Relaxed structures from a DFT study of O on Sn's site in free-standing monolayer SnO

They can include metastable forms and reference structures, such as a clean host or a free molecule. Learned potentials proposed many of the starting structures, and made any amorphous part.

A slab (O51Sn49, charge +2), relaxed in r2SCAN+rVV10:
100
Lattice="18.7767 0 0 0 18.7767 0 0 0 18" pbc="T T F"
Sn 1.981 1.879 7.444
Sn 5.76 1.599 7.601
Sn 9.308 1.703 7.629
Sn 12.969 1.893 7.625
Sn 5.67 5.71 7.595
Sn 9.252 5.753 7.603
Sn 2.067 5.688 7.709
Sn 12.981 5.704 7.735
Sn 5.637 16.718 7.737
Sn 9.56 16.698 7.747
Sn 1.758 16.852 7.718
Sn 16.955 9.074 7.824
Sn 13.215 9.332 7.82
Sn 5.566 9.631 7.783
Sn 9.327 9.601 7.761
Sn 13.352 13.056 7.833
Sn 9.517 13.161 7.835
Sn 1.891 9.349 7.865
Sn 1.654 13.093 7.883
Sn 16.991 13.055 7.851
Sn 5.513 13.248 7.853
Sn 13.322 16.895 7.913
Sn 16.92 5.409 8.057
O 18.735 2.418 8.224
Sn 16.826 17.219 8.183
O 15.017 2.546 8.289
Sn 16.877 2.055 8.648
O 2.21 3.641 8.625
O 5.716 3.584 8.58
O 9.235 3.739 8.609
O 3.858 1.572 8.679
O 5.642 7.648 8.731
O 7.586 16.625 8.735
O 12.801 3.75 8.803
O 9.242 7.685 8.808
O 16.971 11.07 8.766
O 7.551 1.654 8.933
O 11.048 1.799 8.885
O 3.941 5.604 8.928
O 7.433 5.686 8.869
O 11.051 5.731 8.852
O 11.266 9.474 8.88
O 7.513 13.268 8.861
O 1.515 15.107 8.892
O 3.522 16.927 8.868
O 5.72 18.495 8.945
O 9.422 18.522 8.866
O 1.707 0.245 9.011
O 0.268 5.489 8.997
O 14.845 5.529 9.012
O 2.04 7.471 9.015
O 13.06 7.494 9.035
O 18.766 9.136 9.048
O 15.145 9.154 9.035
O 7.414 9.64 8.962
O 13.378 11.171 9.028
O 11.493 13.067 8.97
O 3.465 13.246 9.014
O 13.372 14.941 8.956
O 11.53 16.89 9.031
O 13.255 0.284 9.063
O 3.763 9.508 9.057
O 1.709 11.201 9.056
O 9.421 11.394 9.102
O 5.508 11.513 9.1
O 15.28 13.112 9.103
O 5.469 15.045 9.149
O 9.621 14.963 9.109
O 16.95 7.179 9.192
O 17.035 15.342 9.16
O 0.106 17.398 9.231
O 18.618 13.088 9.287
O 16.508 0.299 9.429
O 14.956 16.973 9.4
O 16.947 3.798 9.681
O 0.464 18.734 9.654
Sn 3.981 3.601 9.876
Sn 7.474 3.699 9.91
Sn 10.963 3.76 9.959
Sn 7.436 7.625 10.019
Sn 11.219 0.015 10.117
Sn 0.453 3.671 10.053
Sn 14.589 3.755 10.1
Sn 3.916 7.52 10.117
Sn 11.103 7.576 10.069
Sn 7.573 14.999 10.147
Sn 7.593 18.548 10.062
Sn 3.846 18.723 10.086
Sn 0.139 7.332 10.248
Sn 15.201 11.098 10.163
Sn 18.674 11.055 10.225
Sn 11.367 11.247 10.175
Sn 3.643 11.35 10.24
Sn 7.477 11.434 10.188
Sn 11.493 14.951 10.198
Sn 3.564 15.089 10.171
Sn 14.957 7.374 10.25
Sn 15.125 14.935 10.309
Sn 18.741 14.944 10.376
Sn 14.719 18.729 10.556

A slab (O51Sn49, charge +2), relaxed in r2SCAN+rVV10:
100
Lattice="18.7767 0 0 0 18.7767 0 0 0 18" pbc="T T F"
Sn 1.984 1.874 7.441
Sn 5.763 1.598 7.569
Sn 9.316 1.698 7.593
Sn 12.99 1.884 7.609
Sn 5.676 5.704 7.573
Sn 9.262 5.745 7.575
Sn 2.073 5.678 7.699
Sn 12.995 5.689 7.717
Sn 9.341 9.591 7.732
Sn 5.646 16.704 7.695
Sn 9.572 16.687 7.709
Sn 1.765 16.848 7.691
Sn 16.961 9.056 7.796
Sn 1.895 9.336 7.835
Sn 13.226 9.319 7.791
Sn 5.578 9.621 7.753
Sn 16.994 13.041 7.81
Sn 1.661 13.082 7.842
Sn 13.361 13.054 7.801
Sn 5.528 13.234 7.814
Sn 9.532 13.151 7.802
Sn 13.335 16.896 7.893
Sn 16.93 5.39 8.05
O 18.746 2.405 8.239
Sn 16.834 17.232 8.184
O 15.032 2.526 8.298
O 2.219 3.634 8.623
O 5.723 3.582 8.553
O 9.243 3.729 8.578
O 3.871 1.566 8.664
Sn 16.89 2.041 8.67
O 5.652 7.644 8.709
O 16.974 11.061 8.727
O 7.595 16.611 8.693
O 12.814 3.738 8.79
O 7.443 5.68 8.841
O 11.06 5.718 8.827
O 9.256 7.676 8.78
O 7.527 13.257 8.824
O 3.534 16.914 8.832
O 9.425 18.514 8.825
O 7.555 1.648 8.897
O 11.056 1.789 8.851
O 3.951 5.6 8.913
O 11.28 9.463 8.853
O 7.429 9.632 8.931
O 11.505 13.062 8.941
O 13.382 14.938 8.929
O 1.526 15.095 8.854
O 5.731 18.482 8.898
O 1.725 0.234 9.004
O 13.263 0.276 9.049
O 0.277 5.481 8.991
O 14.854 5.516 9
O 2.046 7.466 8.997
O 13.07 7.481 9.009
O 15.152 9.144 9.009
O 18.77 9.128 9.019
O 3.77 9.502 9.021
O 1.713 11.193 9.019
O 13.389 11.165 8.991
O 3.474 13.232 8.969
O 11.536 16.885 9
O 9.436 11.385 9.071
O 5.521 11.503 9.068
O 15.289 13.107 9.067
O 5.479 15.03 9.108
O 9.632 14.954 9.074
O 17.043 15.346 9.135
O 16.956 7.169 9.173
O 18.621 13.081 9.242
O 0.124 17.386 9.218
O 14.962 16.969 9.391
O 16.523 0.292 9.466
O 16.957 3.792 9.687
O 0.491 18.716 9.656
Sn 3.997 3.595 9.861
Sn 7.484 3.69 9.881
Sn 10.968 3.749 9.933
Sn 7.448 7.618 9.992
Sn 11.114 7.566 10.042
Sn 7.598 18.537 10.02
Sn 11.217 0.007 10.086
Sn 0.467 3.67 10.057
Sn 14.593 3.75 10.097
Sn 3.925 7.519 10.094
Sn 15.21 11.091 10.129
Sn 11.382 11.239 10.144
Sn 7.582 14.989 10.108
Sn 3.574 15.074 10.13
Sn 3.868 18.706 10.058
Sn 0.145 7.332 10.23
Sn 14.966 7.367 10.23
Sn 18.678 11.051 10.187
Sn 3.651 11.344 10.202
Sn 7.489 11.426 10.155
Sn 11.501 14.945 10.167
Sn 15.135 14.924 10.282
Sn 18.752 14.933 10.34
Sn 14.713 18.715 10.559

A slab (O51Sn49), relaxed in r2SCAN+rVV10:
100
Lattice="18.7767 0 0 0 18.7767 0 0 0 18" pbc="T T F"
Sn 13.192 1.989 7.414
Sn 16.736 1.996 7.354
Sn 16.944 5.753 7.437
Sn 13.034 5.925 7.421
Sn 2.025 9.381 7.439
Sn 13.259 16.813 7.449
Sn 9.531 1.931 7.482
Sn 5.593 9.403 7.531
Sn 17.102 9.397 7.52
Sn 13.115 12.887 7.509
Sn 9.363 13.087 7.549
Sn 9.567 16.849 7.485
Sn 16.863 16.86 7.525
Sn 2.042 5.361 7.621
Sn 9.243 5.66 7.573
Sn 9.13 9.383 7.586
Sn 13.073 9.378 7.556
Sn 16.955 13.062 7.562
Sn 1.951 13.4 7.595
Sn 5.613 13.381 7.622
Sn 5.556 5.379 7.692
Sn 5.587 1.67 7.848
Sn 5.67 17.003 7.83
O 16.512 0.069 8.171
O 14.972 5.942 8.436
O 13.261 0.015 8.497
O 18.563 2.223 8.45
O 13.089 4.031 8.45
O 2.056 7.404 8.532
O 2.027 11.375 8.491
O 13.154 14.81 8.524
O 9.645 0.011 8.561
O 11.156 5.839 8.641
O 5.559 7.391 8.595
O 11.035 9.36 8.615
O 15.165 9.37 8.56
O 5.56 11.436 8.609
O 14.992 12.871 8.617
Sn 1.652 1.458 8.695
O 7.679 1.833 8.667
O 11.424 1.969 8.688
O 14.933 2.124 8.701
O 9.47 3.785 8.716
O 16.739 4.058 8.713
O 0.189 5.519 8.673
O 17.133 7.517 8.7
O 0.264 9.378 8.697
O 3.802 9.411 8.742
O 11.245 12.946 8.708
O 7.493 13.282 8.741
O 9.54 14.971 8.676
O 11.441 16.837 8.683
O 7.741 16.908 8.725
Sn 1.701 17.324 8.701
O 7.383 5.436 8.847
O 9.094 7.506 8.761
O 9.183 11.249 8.764
O 17.117 11.23 8.767
O 0.16 13.235 8.752
O 3.741 13.377 8.848
O 16.801 14.769 8.828
O 15.01 16.732 8.753
O 2.053 3.447 8.948
O 13.066 7.682 8.874
O 7.266 9.416 8.89
O 13.091 11.051 8.882
O 18.519 16.786 8.889
O 5.565 3.447 9.015
O 3.787 5.434 8.995
O 5.681 15.19 8.988
O 1.919 15.318 9.022
O 5.901 18.738 9.141
O 3.832 17.099 9.162
O 3.701 1.437 9.272
Sn 15.102 0.062 9.709
Sn 14.878 4.014 9.75
Sn 11.493 0.011 9.776
Sn 11.353 3.888 9.795
Sn 0.221 7.461 9.81
Sn 15.087 7.583 9.813
Sn 0.229 11.281 9.84
Sn 3.751 11.346 9.836
Sn 11.387 14.922 9.82
Sn 18.522 3.808 9.88
Sn 3.766 7.479 9.879
Sn 7.306 7.456 9.948
Sn 11.113 7.586 9.901
Sn 15.093 11.136 9.876
Sn 11.143 11.155 9.918
Sn 7.355 11.358 9.926
Sn 14.934 14.848 9.851
Sn 7.917 18.769 9.934
Sn 7.619 3.606 9.976
Sn 18.592 14.972 10.039
Sn 7.697 15.08 9.953
Sn 3.78 3.606 10.227
Sn 3.812 15.093 10.163
O 1.167 0.694 10.533
O 1.934 18.226 10.583
Sn 4.225 18.658 10.646

A slab (O51Sn49), relaxed in r2SCAN+rVV10:
100
Lattice="18.7767 0 0 0 18.7767 0 0 0 18" pbc="T T F"
Sn 16.811 1.903 7.331
Sn 13.021 5.822 7.31
Sn 13.327 2.091 7.439
Sn 16.974 5.744 7.379
Sn 17.061 9.423 7.426
Sn 2.08 9.451 7.387
Sn 13.024 12.876 7.447
Sn 16.832 16.743 7.409
Sn 13.234 16.871 7.401
Sn 9.484 1.963 7.516
Sn 9.096 9.325 7.525
Sn 12.989 9.306 7.468
Sn 5.628 9.399 7.508
Sn 16.861 12.988 7.477
Sn 9.376 13.148 7.512
Sn 1.973 13.414 7.542
Sn 9.611 16.984 7.502
Sn 2.013 5.369 7.646
Sn 9.172 5.517 7.61
Sn 5.693 13.45 7.609
Sn 5.502 5.35 7.712
O 15.014 6.35 7.788
Sn 5.446 1.609 7.903
Sn 5.667 17.031 7.853
O 16.55 18.757 8.044
O 13.096 14.844 8.42
O 13.355 0.114 8.462
O 2.059 7.521 8.498
O 17.231 7.56 8.548
O 15.087 9.335 8.493
O 0.257 9.507 8.536
O 2.1 11.437 8.483
O 7.55 1.78 8.641
O 11.536 2.096 8.604
O 18.422 2.322 8.621
O 13.328 4.144 8.644
O 5.559 7.381 8.581
O 10.969 9.292 8.571
O 9.174 11.246 8.638
O 5.644 11.489 8.555
O 14.877 12.845 8.564
O 0.101 13.182 8.6
O 9.594 15.083 8.614
O 9.695 0.14 8.658
Sn 1.533 1.466 8.746
O 15.146 2.124 8.734
O 11.068 5.67 8.656
O 9.053 7.416 8.694
O 12.951 7.557 8.734
O 3.866 9.467 8.727
O 17.008 11.217 8.75
O 11.211 12.971 8.718
O 16.727 14.709 8.718
O 14.995 16.714 8.669
O 7.781 17.013 8.709
O 11.496 16.965 8.712
Sn 1.633 17.28 8.668
O 2.08 3.409 8.849
O 12.996 10.998 8.774
O 3.811 13.441 8.772
O 7.571 13.359 8.757
O 18.458 16.692 8.792
O 9.386 3.659 8.868
O 7.316 5.357 8.895
O 0.323 5.556 8.872
O 7.287 9.394 8.882
O 5.448 3.406 9.028
O 3.734 5.467 9.012
O 1.856 15.256 9.01
O 5.739 15.256 9.037
O 16.634 4.51 9.074
O 3.743 17.056 9.128
O 5.812 18.691 9.241
O 3.586 1.371 9.376
Sn 15.063 7.463 9.548
Sn 15.199 18.75 9.652
Sn 11.582 0.133 9.771
Sn 11.365 3.881 9.848
Sn 11.066 7.495 9.835
Sn 0.234 7.576 9.758
Sn 11.09 11.113 9.85
Sn 14.995 11.082 9.81
Sn 0.196 11.298 9.756
Sn 3.821 11.4 9.794
Sn 14.872 14.805 9.761
Sn 11.399 14.976 9.787
Sn 7.296 7.427 9.933
Sn 3.756 7.527 9.861
Sn 7.406 11.367 9.878
Sn 18.533 14.885 9.943
Sn 7.761 15.161 9.947
Sn 7.872 0.036 9.969
Sn 7.504 3.527 10.023
Sn 14.923 3.794 10.017
Sn 18.437 3.94 10.036
Sn 3.798 15.088 10.14
Sn 3.689 3.6 10.233
O 1.007 0.599 10.527
O 1.794 18.152 10.563
Sn 4.116 18.583 10.69

A slab (O51Sn49), relaxed in r2SCAN+rVV10:
100
Lattice="18.7767 0 0 0 18.7767 0 0 0 18" pbc="T T F"
Sn 16.666 2.08 7.644
Sn 1.789 1.886 7.735
Sn 13.073 1.922 7.841
Sn 2.003 5.528 7.84
Sn 16.84 5.653 7.839
Sn 12.96 5.819 7.834
Sn 13.216 16.743 7.846
Sn 1.858 16.951 7.808
Sn 16.91 17.021 7.77
Sn 5.715 1.658 7.942
Sn 9.507 1.756 7.9
Sn 5.723 5.505 7.873
Sn 9.331 5.666 7.884
Sn 1.972 9.239 7.932
Sn 17.029 9.256 7.904
Sn 5.572 9.426 7.885
Sn 13.162 9.461 7.889
Sn 9.24 9.561 7.879
Sn 13.305 13.071 7.889
Sn 9.347 13.158 7.891
Sn 5.463 13.278 7.935
Sn 9.518 16.752 7.924
Sn 1.832 13.111 7.969
Sn 17.138 13.119 7.951
Sn 5.679 16.928 7.963
O 18.631 2.288 8.418
O 16.508 0.157 8.524
O 2.047 3.641 8.949
O 12.95 3.926 8.892
O 0.081 5.515 8.918
O 14.848 5.794 8.901
O 5.696 7.461 8.929
O 11.167 9.569 8.946
O 11.333 13.058 8.912
O 15.114 16.736 8.93
O 13.201 18.663 8.908
O 3.766 1.619 9.022
O 5.721 3.527 9.034
O 9.436 3.699 8.974
O 9.236 7.666 8.964
O 15.119 9.338 9.006
O 17.097 11.135 9.042
O 1.921 11.162 9.042
O 5.462 11.391 9.015
O 7.352 13.257 9.006
O 17.19 15.099 9.041
O 1.73 15.17 8.969
O 3.627 17.064 8.984
O 7.668 1.697 9.086
O 14.79 2.052 9.112
O 16.687 3.906 9.094
O 3.922 5.491 9.069
O 7.531 5.552 9.143
O 11.105 5.8 9.125
O 2.027 7.336 9.089
O 16.956 7.398 9.141
O 13.01 7.68 9.119
O 0.133 9.187 9.109
O 7.358 9.536 9.119
O 13.29 11.269 9.149
O 15.298 13.111 9.065
O 13.282 14.849 9.114
O 11.398 16.702 9.097
O 7.616 16.807 9.051
O 9.571 18.616 9.064
O 1.61 0.083 9.206
O 11.335 1.818 9.158
O 3.811 9.312 9.178
O 9.254 11.401 9.168
O 3.591 13.267 9.213
O 9.441 14.901 9.181
O 5.496 15.159 9.196
O 0.009 17.234 9.203
O 0.12 13.075 9.333
O 5.746 18.648 9.307
O 0.358 18.492 9.81
Sn 15.079 0.068 10.043
Sn 18.695 3.628 10.017
Sn 3.812 3.578 10.182
Sn 7.594 3.625 10.223
Sn 11.237 3.811 10.209
Sn 14.824 3.919 10.176
Sn 0.093 7.293 10.235
Sn 3.88 7.366 10.241
Sn 14.983 7.518 10.214
Sn 7.457 7.553 10.208
Sn 11.121 7.687 10.209
Sn 15.2 11.204 10.229
Sn 11.261 11.321 10.213
Sn 15.208 15.004 10.203
Sn 11.437 18.658 10.226
Sn 0.1 11.079 10.304
Sn 3.717 11.245 10.288
Sn 7.355 11.395 10.25
Sn 11.39 14.862 10.252
Sn 7.513 15.01 10.284
Sn 3.617 15.161 10.271
Sn 3.8 18.749 10.345
Sn 7.714 18.655 10.301
Sn 0.059 15.027 10.356

A slab (O51Sn49, charge +1, net moment 1 μB), relaxed in r2SCAN+rVV10:
100
Lattice="18.7767 0 0 0 18.7767 0 0 0 18" pbc="T T F"
Sn 16.773 2.023 7.322
Sn 13.085 2.088 7.365
Sn 16.961 5.732 7.436
Sn 13.159 16.709 7.419
Sn 9.484 1.969 7.501
Sn 13.068 5.957 7.458
Sn 1.972 9.387 7.488
Sn 9.511 16.805 7.514
Sn 16.886 16.833 7.545
Sn 2.025 5.357 7.64
Sn 9.238 5.71 7.606
Sn 5.557 9.407 7.567
Sn 9.16 9.385 7.645
Sn 13.11 9.382 7.613
Sn 17.124 9.407 7.558
Sn 13.148 12.861 7.578
Sn 9.36 13.036 7.601
Sn 16.953 13.088 7.594
Sn 1.941 13.419 7.637
Sn 5.546 5.414 7.718
Sn 5.602 13.344 7.662
Sn 5.613 1.68 7.878
Sn 5.697 16.994 7.876
O 16.583 0.09 8.254
O 18.643 2.227 8.29
O 13.165 0.002 8.351
O 9.636 0.011 8.55
O 13.1 4.039 8.469
O 15.022 5.898 8.509
O 1.972 11.41 8.533
Sn 1.715 1.455 8.641
O 16.705 3.897 8.616
O 1.999 7.37 8.564
O 5.524 7.417 8.648
O 15.206 9.371 8.617
O 13.172 14.814 8.582
O 7.694 1.853 8.729
O 11.392 2.001 8.695
O 14.829 2.045 8.684
O 9.457 3.833 8.741
O 0.125 5.463 8.674
O 11.183 5.859 8.654
O 17.148 7.502 8.698
O 11.087 9.358 8.678
O 5.522 11.408 8.671
O 15.027 12.91 8.73
O 9.516 14.922 8.719
O 11.4 16.797 8.691
Sn 1.77 17.321 8.678
O 9.121 7.524 8.842
O 0.251 9.382 8.805
O 3.734 9.41 8.775
O 17.125 11.254 8.792
O 11.274 12.936 8.755
O 7.479 13.225 8.786
O 0.109 13.299 8.781
O 16.762 14.9 8.789
O 14.945 16.822 8.753
O 18.575 16.791 8.813
O 7.752 16.893 8.807
O 7.37 5.484 8.877
O 13.123 7.669 8.922
O 7.265 9.417 8.897
O 13.142 11.057 8.946
O 9.215 11.228 8.859
O 3.733 13.373 8.895
O 2.046 3.447 8.993
O 5.576 3.469 9.037
O 3.773 5.437 9.02
O 5.698 15.166 9.021
O 1.937 15.325 9.087
O 3.869 17.089 9.202
O 5.925 18.746 9.185
O 3.731 1.448 9.271
Sn 14.953 0.066 9.443
Sn 11.443 0.011 9.738
Sn 18.535 3.722 9.834
Sn 11.333 3.927 9.819
Sn 14.889 4 9.75
Sn 0.197 7.432 9.855
Sn 3.727 7.48 9.918
Sn 15.139 7.576 9.862
Sn 15.137 11.129 9.948
Sn 0.21 11.311 9.899
Sn 3.713 11.341 9.885
Sn 11.358 14.892 9.867
Sn 14.935 14.855 9.897
Sn 7.925 0 9.983
Sn 7.607 3.654 10.017
Sn 7.294 7.48 9.995
Sn 11.146 7.585 9.956
Sn 11.174 11.146 9.99
Sn 7.341 11.326 9.983
Sn 7.684 15.03 10.01
Sn 18.601 15.032 10.05
Sn 3.837 15.079 10.217
Sn 3.791 3.624 10.257
O 1.152 0.704 10.457
O 1.932 18.247 10.55
Sn 4.231 18.675 10.678

A slab (O51Sn49, charge +1, net moment 1 μB), relaxed in HSE06:
100
Lattice="18.8887 0 0 0 18.8887 0 0 0 18" pbc="T T F"
Sn 16.93 2.027 7.324
Sn 13.125 2.114 7.351
Sn 17.053 5.728 7.444
Sn 13.14 5.986 7.447
Sn 13.222 16.793 7.395
Sn 9.518 1.979 7.48
Sn 1.959 9.425 7.489
Sn 17.228 9.446 7.545
Sn 9.548 16.873 7.488
Sn 16.99 16.953 7.535
Sn 9.276 5.767 7.587
Sn 13.194 9.431 7.592
Sn 5.561 9.475 7.561
Sn 9.205 9.455 7.627
Sn 13.241 12.934 7.56
Sn 9.411 13.104 7.576
Sn 17.046 13.179 7.583
Sn 5.592 13.416 7.644
Sn 1.927 13.486 7.621
Sn 2.035 5.368 7.667
Sn 5.57 5.467 7.717
Sn 5.656 1.684 7.885
Sn 5.71 17.093 7.869
O 16.662 0.109 8.251
O 18.789 2.221 8.324
O 13.203 18.883 8.317
O 13.144 4.07 8.454
O 15.105 5.904 8.5
O 1.948 11.47 8.499
O 9.675 18.874 8.494
O 16.798 3.881 8.638
O 11.232 5.917 8.622
O 1.995 7.391 8.577
O 5.543 7.481 8.636
O 11.151 9.417 8.638
O 15.316 9.412 8.599
O 13.258 14.897 8.551
O 11.45 16.868 8.647
Sn 1.741 1.463 8.733
O 7.753 1.862 8.73
O 11.422 2.014 8.67
O 14.855 2.052 8.664
O 9.498 3.881 8.695
O 0.121 5.459 8.679
O 17.251 7.515 8.666
O 17.234 11.325 8.748
O 5.511 11.486 8.667
O 11.359 13.001 8.716
O 15.118 12.982 8.721
O 7.496 13.294 8.723
O 9.565 14.975 8.7
O 15.013 16.946 8.73
Sn 1.762 17.459 8.744
O 9.154 7.593 8.816
O 0.235 9.42 8.802
O 3.725 9.465 8.758
O 9.267 11.304 8.84
O 0.102 13.4 8.764
O 16.843 15.001 8.766
O 18.683 16.897 8.796
O 7.789 16.96 8.78
O 7.397 5.534 8.861
O 13.206 7.714 8.891
O 7.29 9.5 8.864
O 13.235 11.106 8.913
O 3.704 13.453 8.882
O 2.094 3.449 9.02
O 5.618 3.481 9.022
O 3.81 5.474 9.029
O 5.698 15.245 8.984
O 1.94 15.467 9.089
O 3.884 17.213 9.2
O 5.982 18.846 9.169
O 3.767 1.432 9.282
Sn 14.995 0.073 9.367
Sn 14.949 3.997 9.732
Sn 11.473 18.882 9.687
Sn 18.627 3.736 9.847
Sn 11.366 3.959 9.78
Sn 0.18 7.462 9.84
Sn 15.225 7.607 9.829
Sn 11.421 14.964 9.824
Sn 3.74 7.528 9.906
Sn 11.208 7.642 9.913
Sn 11.249 11.212 9.945
Sn 15.231 11.186 9.911
Sn 0.192 11.377 9.866
Sn 3.697 11.413 9.859
Sn 7.37 11.407 9.943
Sn 15.02 14.953 9.868
Sn 7.977 18.864 9.948
Sn 7.653 3.689 9.986
Sn 7.327 7.55 9.963
Sn 7.703 15.094 9.962
Sn 18.699 15.135 10.026
Sn 3.834 15.175 10.191
Sn 3.845 3.654 10.259
O 1.219 0.715 10.552
O 1.95 18.368 10.617
Sn 4.277 18.773 10.676

A slab (O51Sn49), relaxed in HSE06:
100
Lattice="18.8887 0 0 0 18.8887 0 0 0 18" pbc="T T F"
Sn 13.113 5.881 7.292
Sn 16.924 1.893 7.362
Sn 13.403 2.098 7.419
Sn 17.054 5.8 7.351
Sn 13.05 9.382 7.442
Sn 2.093 9.509 7.388
Sn 17.187 9.5 7.409
Sn 13.089 12.957 7.424
Sn 16.927 16.864 7.415
Sn 13.295 16.956 7.385
Sn 9.536 1.988 7.509
Sn 9.125 9.393 7.513
Sn 5.646 9.458 7.511
Sn 16.966 13.083 7.461
Sn 9.41 13.228 7.502
Sn 2 13.506 7.55
Sn 9.659 17.085 7.494
Sn 9.228 5.566 7.602
Sn 5.708 13.543 7.618
Sn 2.02 5.376 7.658
Sn 5.532 5.387 7.714
O 15.105 6.416 7.765
Sn 5.491 1.624 7.928
Sn 5.691 17.155 7.87
O 16.631 18.865 8.076
O 13.414 0.11 8.42
O 13.155 14.92 8.398
O 2.064 7.574 8.492
O 17.359 7.611 8.502
O 11.017 9.36 8.525
O 15.198 9.415 8.46
O 0.263 9.588 8.52
O 2.125 11.519 8.466
O 5.662 11.574 8.55
O 14.958 12.923 8.514
O 9.759 0.156 8.63
O 7.606 1.802 8.643
O 11.617 2.125 8.579
O 18.557 2.314 8.631
O 13.411 4.195 8.606
O 11.127 5.729 8.64
O 5.584 7.421 8.573
O 9.201 11.317 8.622
O 0.124 13.288 8.589
O 9.645 15.168 8.591
O 15.06 16.804 8.649
O 15.214 2.135 8.728
O 9.09 7.475 8.673
O 13.028 7.634 8.705
O 3.887 9.526 8.723
O 13.066 11.063 8.747
O 17.124 11.316 8.72
O 11.26 13.036 8.685
O 7.599 13.453 8.742
O 16.82 14.793 8.709
O 7.84 17.127 8.707
O 11.553 17.062 8.691
Sn 1.638 17.411 8.744
Sn 1.553 1.467 8.821
O 2.12 3.396 8.842
O 9.453 3.694 8.847
O 3.83 13.542 8.79
O 18.585 16.781 8.759
O 7.359 5.387 8.876
O 0.348 5.575 8.893
O 7.308 9.457 8.873
O 5.483 3.425 9.035
O 16.729 4.524 9.021
O 3.752 5.498 9
O 1.884 15.396 9.034
O 5.77 15.374 9.027
O 3.762 17.194 9.143
O 5.865 18.812 9.257
O 3.612 1.369 9.411
Sn 15.149 7.552 9.507
Sn 15.234 18.852 9.637
Sn 11.643 0.136 9.732
Sn 0.235 7.617 9.73
Sn 0.201 11.383 9.728
Sn 14.952 14.888 9.727
Sn 11.44 3.92 9.808
Sn 3.768 7.567 9.841
Sn 11.129 7.561 9.797
Sn 11.147 11.183 9.81
Sn 15.086 11.166 9.762
Sn 3.837 11.475 9.781
Sn 11.452 15.058 9.753
Sn 7.333 7.481 9.909
Sn 7.435 11.441 9.857
Sn 18.641 14.982 9.924
Sn 7.799 15.259 9.924
Sn 7.932 0.044 9.955
Sn 7.564 3.564 10.005
Sn 15.006 3.831 9.973
Sn 18.513 3.966 10.019
Sn 3.818 15.204 10.142
Sn 3.718 3.624 10.229
O 1.058 0.612 10.608
O 1.804 18.28 10.633
Sn 4.153 18.697 10.708

A slab (O51Sn49, charge -1, net moment 1 μB), relaxed in r2SCAN+rVV10:
100
Lattice="18.7767 0 0 0 18.7767 0 0 0 18" pbc="T T F"
Sn 16.818 1.979 7.414
Sn 13.236 2.036 7.641
Sn 16.796 16.824 7.622
Sn 9.41 1.827 7.687
Sn 9.217 5.62 7.733
Sn 13.02 5.799 7.732
Sn 13.319 16.971 7.724
Sn 5.519 5.474 7.834
Sn 13.05 9.29 7.82
Sn 17.005 9.304 7.84
Sn 1.978 9.431 7.805
Sn 9.186 9.398 7.795
Sn 5.647 9.502 7.809
Sn 13.106 12.941 7.783
Sn 16.842 12.998 7.798
Sn 9.494 13.18 7.821
Sn 1.868 13.293 7.831
Sn 9.564 16.892 7.762
Sn 5.508 1.633 7.914
Sn 2.021 5.522 7.877
Sn 5.67 13.342 7.877
Sn 16.972 5.596 8.048
Sn 5.639 16.852 7.982
O 16.547 0.088 8.221
Sn 1.601 1.634 8.312
Sn 1.712 17.127 8.354
O 18.459 2.511 8.616
O 12.972 3.895 8.741
O 13.198 14.939 8.72
O 11.306 1.886 8.804
O 15.171 2.346 8.758
O 9.359 3.723 8.845
O 5.606 7.497 8.799
O 18.501 16.703 8.838
O 13.382 0.214 8.859
O 7.566 1.78 8.891
O 2.143 3.554 8.877
O 11.098 5.747 8.876
O 14.858 5.772 8.873
O 9.101 7.473 8.901
O 11.028 9.303 8.896
O 15.07 9.277 8.884
O 1.935 11.344 8.926
O 9.316 11.294 8.948
O 0.002 13.158 8.949
O 16.704 14.787 8.945
O 7.673 16.827 8.928
O 11.525 17.005 8.921
O 9.523 18.742 8.9
O 5.525 3.499 9.017
O 7.351 5.467 8.982
O 2.054 7.571 8.956
O 0.13 9.385 8.994
O 3.867 9.519 9.012
O 16.954 11.177 9.036
O 5.675 11.492 8.98
O 14.902 12.881 8.951
O 3.724 13.292 8.992
O 7.642 13.317 8.959
O 9.652 15.08 8.976
O 15.048 16.859 9.046
O 0.302 5.591 9.118
O 17.048 7.472 9.081
O 13.007 7.59 9.14
O 7.384 9.469 9.124
O 13.048 11.014 9.069
O 11.336 13.039 9.075
O 1.837 15.151 9.121
O 3.698 1.474 9.231
O 3.809 5.563 9.184
O 3.818 16.917 9.244
O 5.799 18.652 9.171
O 5.686 15.056 9.254
O 16.834 4.472 9.796
Sn 15.291 0.159 9.888
Sn 11.48 0.103 10.035
Sn 11.217 3.78 9.99
O 1.041 0.657 10.053
Sn 7.497 3.602 10.095
Sn 7.348 7.454 10.123
Sn 11.049 7.506 10.128
Sn 0.075 11.285 10.14
Sn 3.776 11.393 10.142
Sn 14.939 14.92 10.084
Sn 18.561 15.029 10.127
Sn 11.48 15.053 10.09
Sn 7.73 18.726 10.143
Sn 3.754 3.545 10.249
Sn 14.847 3.929 10.174
Sn 0.191 7.51 10.194
Sn 3.843 7.545 10.151
Sn 14.991 7.503 10.161
Sn 11.175 11.146 10.168
Sn 15.003 11.099 10.151
Sn 7.504 11.398 10.174
Sn 7.701 15.081 10.203
O 1.855 18.248 10.159
Sn 18.72 3.77 10.292
Sn 3.723 15.035 10.318
Sn 4.021 18.64 10.586
